Relaxed point defects in SnGaI4 (C2/m)

Each is one defect in a periodic cell, named by the atoms that it adds and removes. Nearby atoms may have rearranged, and its site needn't be the most stable one. Unless it was free, the lattice is the bulk crystal's, which may come from another functional.

One Sn vacancy (Ga12I48Sn11, net moment 0.8 μB), relaxed in r2SCAN:
71
Lattice="4.5593 0 -14.6513 -1.4746 12.863 -21.9341 10.5932 12.863 -7.3685" pbc="T T T"
Sn 12.539 23.718 -40.288
I 8.505 17.108 -35.182
I 4.842 14.935 -34.633
I 8.962 21.405 -34.6
Sn 10.259 19.28 -32.962
Sn 10.259 23.572 -32.962
I 7.507 15.062 -31.271
I 11.554 21.406 -31.324
I 7.553 19.286 -31.199
I 3.677 12.832 -30.735
I 12.011 17.109 -30.745
Ga 7.985 17.144 -29.761
Ga 1.891 12.887 -28.859
Ga 10.218 17.143 -28.832
I 6.176 17.141 -27.881
I 2.329 10.756 -27.369
I 10.699 19.28 -27.401
I 6.74 12.912 -27.324
I 2.382 14.976 -27.338
I 10.732 15.058 -27.337
I 6.701 21.47 -27.267
Sn 7.979 10.75 -25.638
Sn 7.979 15.033 -25.637
Sn 7.979 19.364 -25.637
I 5.219 10.697 -23.963
I 9.218 12.911 -23.951
I 9.257 21.47 -24.008
I 13.575 14.978 -23.935
I 5.226 15.057 -23.937
I 5.259 19.279 -23.874
I 1.375 12.821 -23.475
I 9.781 17.141 -23.394
Ga 5.753 8.61 -22.484
Ga 14.068 12.888 -22.415
Ga 5.739 17.142 -22.443
Ga 7.975 8.608 -21.545
Ga 7.972 17.143 -21.514
Ga -0.307 12.951 -21.42
I 3.906 8.534 -20.64
I 12.283 12.834 -20.538
I 8.423 6.495 -20.074
I 0.063 10.729 -20.052
I 8.404 19.285 -20.074
I 4.434 4.319 -19.968
I 8.44 10.697 -20.047
I 4.456 12.814 -19.977
I 8.451 15.063 -20.003
Sn 5.698 6.453 -18.314
Sn 5.701 10.686 -18.311
Sn 5.7 14.98 -18.312
I 6.963 4.32 -16.658
I 2.975 6.497 -16.553
I 2.962 10.698 -16.577
I 11.336 10.729 -16.571
I 6.944 12.816 -16.647
I 11.118 14.935 -16.642
I 7.494 8.535 -15.984
Ga 11.706 12.951 -15.202
Ga 3.425 8.607 -15.079
Ga 5.647 8.609 -14.14
I 1.698 8.63 -13.127
I 10.024 12.821 -13.148
I 2.117 4.292 -12.717
I 6.181 10.697 -12.662
I 6.045 6.479 -12.616
Sn 3.424 5.966 -10.985
I 0.799 6.48 -9.358
I 4.725 4.29 -9.251
I 9.068 10.758 -9.254
I 5.141 8.628 -8.848
Sn 1.139 2.159 -3.661
